Relaxed structures: Im-3m W(110) on Fd-3m YPt2(110)

6 cells of W(110) on 1 of YPt2(110), with [1-1-1] along [1-10]; the film is strained by −1.4% and −1.4% in the plane and +1.2% along its normal. The learned potential PET-MAD placed the film on the substrate, for up to three pairs of terminations. DFT then relaxed up to 6 Å on each side of the interface, with the rest of the substrate held and the rest of the film rigid, and the same atoms of each slab alone.

The interface (Pt20W36Y10), relaxed in r2SCAN+rVV10:
66
Lattice="5.3971 0 0 0 7.6326 0 0 0 38.4" pbc="T T F"
Y 2.7 3.676 6.748
Y 0.004 5.869 6.746
Pt 4.052 0.95 7.078
Pt 1.351 0.961 7.078
Pt 5.393 3.143 7.686
Pt 2.696 6.404 7.689
Pt 1.355 4.763 9.368
Pt 4.054 4.778 9.366
Y 0.008 0.009 9.46
Y 2.706 1.896 9.46
Pt 5.395 2.851 10.639
Pt 2.699 6.691 10.639
Pt 1.349 0.954 12.008
Pt 4.048 0.954 12.008
Y 2.699 3.816 12.008
Y 0 5.724 12.008
Pt 0 2.862 13.357
Pt 2.699 6.679 13.357
Y 5.363 0 14.718
Y 2.722 1.91 14.726
Pt 1.338 4.778 14.745
Pt 4.037 4.764 14.771
Pt 0.078 2.692 15.982
Pt 2.616 6.849 15.981
Pt 4.036 0.963 17.526
Y 2.549 3.63 17.522
Y 0.131 5.934 17.527
Pt 1.338 0.966 18.289
Pt 5.14 3.286 18.488
Pt 2.935 6.275 18.491
W 3.16 2.21 20.472
W 1.336 4.778 20.477
W 4.034 4.777 20.457
W 4.908 7.345 20.474
W 0.479 2.197 20.603
W 2.19 7.358 20.604
W 4.034 0.961 22.738
W 2.246 3.513 22.732
W 0.425 6.042 22.732
W 1.335 0.961 22.785
W 4.931 3.511 22.758
W 3.137 6.045 22.758
W 0.432 2.237 25.01
W 3.132 2.236 25.016
W 1.335 4.777 25.009
W 4.034 4.777 25.007
W 2.238 7.319 25.011
W 4.936 7.319 25.016
W 1.335 0.961 27.269
W 4.034 0.961 27.269
W 2.235 3.505 27.269
W 4.934 3.505 27.269
W 0.436 6.05 27.269
W 3.135 6.05 27.269
W 0.438 2.232 29.518
W 3.136 2.232 29.518
W 1.337 4.776 29.518
W 4.036 4.776 29.518
W 2.237 7.32 29.518
W 4.936 7.32 29.518
W 1.338 0.957 31.699
W 4.037 0.957 31.699
W 2.238 3.502 31.699
W 4.936 3.502 31.699
W 0.439 6.046 31.699
W 3.137 6.046 31.699

The strained slab of Im-3m W(110) alone (W36), relaxed in r2SCAN+rVV10:
36
Lattice="5.3971 0 0 0 7.6326 0 0 0 25.6" pbc="T T F"
W 0.431 2.231 7.199
W 3.129 2.231 7.2
W 1.331 4.776 7.199
W 4.029 4.775 7.2
W 2.23 7.319 7.199
W 4.929 7.32 7.2
W 1.33 0.96 9.396
W 4.028 0.96 9.397
W 2.229 3.504 9.396
W 4.928 3.504 9.396
W 0.43 6.048 9.396
W 3.129 6.048 9.396
W 0.43 2.232 11.673
W 3.128 2.232 11.673
W 1.329 4.777 11.673
W 4.028 4.777 11.673
W 2.229 7.321 11.673
W 4.927 7.321 11.673
W 1.329 0.961 13.932
W 4.027 0.961 13.932
W 2.228 3.505 13.932
W 4.927 3.505 13.932
W 0.429 6.049 13.932
W 3.128 6.049 13.932
W 0.431 2.232 16.181
W 3.13 2.232 16.181
W 1.331 4.776 16.181
W 4.029 4.776 16.181
W 2.23 7.32 16.181
W 4.929 7.32 16.181
W 1.331 0.957 18.361
W 4.03 0.957 18.361
W 2.231 3.501 18.361
W 4.929 3.501 18.361
W 0.432 6.045 18.361
W 3.13 6.045 18.361

The interface (Pt20W36Y10), relaxed in r2SCAN+rVV10:
66
Lattice="5.3971 0 0 0 7.6326 0 0 0 40.32" pbc="T T F"
Pt 2.7 7.082 7.262
Y 2.7 1.998 8.3
Y 0.003 7.428 8.252
Pt 1.338 4.702 8.673
Pt 4.061 4.707 8.674
Pt 5.395 2.526 9.372
Pt 2.697 6.668 9.824
Pt 1.348 0.966 11.106
Pt 4.051 0.961 11.109
Y 2.702 3.785 11.111
Y 0.003 5.72 11.133
Pt 0.001 2.923 12.323
Pt 2.697 6.707 12.463
Y 0 0 13.747
Y 2.699 1.908 13.747
Pt 1.349 4.77 13.747
Pt 4.048 4.77 13.747
Pt 2.714 6.783 15.042
Pt 0.01 2.812 15.104
Y 2.706 3.819 16.3
Y 0.025 5.705 16.495
Pt 1.329 0.939 16.554
Pt 4.011 1.007 16.551
Pt 2.754 6.381 17.606
Pt 0.026 3.053 17.887
Y 5.331 0.062 19.104
Y 2.751 2.343 19.129
Pt 1.35 4.836 19.515
Pt 4.073 4.903 19.622
Pt 2.587 7.322 19.992
W 5.245 3.527 21.71
W 4.295 1.048 21.925
W 1.542 1.064 21.947
W 2.518 3.572 21.904
W 0.709 6.088 21.883
W 3.463 6.072 21.994
W 3.411 2.299 24.125
W 1.601 4.831 24.105
W 4.322 4.819 24.14
W 5.196 7.386 24.148
W 0.701 2.305 24.156
W 2.49 7.384 24.161
W 1.604 1.024 26.398
W 4.3 1.021 26.404
W 2.51 3.567 26.408
W 5.207 3.565 26.394
W 0.702 6.11 26.404
W 3.399 6.108 26.397
W 0.704 2.295 28.659
W 3.403 2.295 28.659
W 1.603 4.84 28.659
W 4.302 4.84 28.659
W 2.503 7.384 28.659
W 5.202 7.384 28.659
W 1.605 1.022 30.908
W 4.304 1.022 30.908
W 2.505 3.566 30.908
W 5.204 3.566 30.908
W 0.706 6.11 30.908
W 3.405 6.11 30.908
W 0.707 2.292 33.088
W 3.405 2.292 33.088
W 1.606 4.836 33.088
W 4.305 4.836 33.088
W 2.506 7.38 33.088
W 5.204 7.38 33.088

The interface (Pt20W36Y10), relaxed in r2SCAN+rVV10:
66
Lattice="5.3971 0 0 0 7.6326 0 0 0 40.32" pbc="T T F"
Pt 5.391 2.519 7.443
Pt 2.693 7.035 7.449
Y 2.693 2.052 8.366
Y 5.394 7.498 8.371
Pt 1.345 4.776 8.712
Pt 4.043 4.769 8.712
Pt 0.001 2.881 10.023
Pt 2.699 6.658 10.028
Pt 1.353 0.957 11.323
Pt 4.052 0.952 11.325
Y 2.7 3.793 11.307
Y 0 5.747 11.309
Pt 0 2.862 12.658
Pt 2.699 6.679 12.658
Y 0 0 14.007
Y 2.699 1.908 14.007
Pt 1.349 4.77 14.007
Pt 4.048 4.77 14.007
Pt 0.001 2.835 15.332
Pt 2.7 6.705 15.332
Y 2.701 3.863 16.625
Y 0.005 5.677 16.623
Pt 1.352 0.955 16.664
Pt 4.05 0.953 16.683
Pt 0.02 2.933 18.047
Pt 2.683 6.606 18.047
Y 2.742 2.014 19.15
Y 5.359 7.523 19.15
Pt 1.353 4.77 19.543
Pt 4.051 4.769 19.524
W 5.03 3.424 21.613
W 3.08 6.119 21.614
W 2.305 3.506 21.741
W 0.408 6.037 21.742
W 1.357 0.955 21.816
W 4.055 0.955 21.777
W 1.357 4.771 23.909
W 4.055 4.771 23.919
W 0.467 2.233 23.982
W 3.176 2.236 23.966
W 2.246 7.309 23.982
W 4.934 7.306 23.966
W 1.357 0.955 26.214
W 4.055 0.955 26.223
W 2.262 3.502 26.221
W 4.96 3.503 26.206
W 0.452 6.04 26.221
W 3.151 6.039 26.206
W 0.457 2.227 28.474
W 3.156 2.227 28.474
W 1.357 4.771 28.474
W 4.056 4.771 28.474
W 2.256 7.315 28.474
W 4.955 7.315 28.474
W 1.359 0.953 30.723
W 4.057 0.953 30.723
W 2.258 3.498 30.723
W 4.957 3.498 30.723
W 0.459 6.042 30.723
W 3.158 6.042 30.723
W 0.46 2.223 32.903
W 3.159 2.223 32.903
W 1.36 4.767 32.903
W 4.058 4.767 32.903
W 2.259 7.311 32.903
W 4.958 7.311 32.903
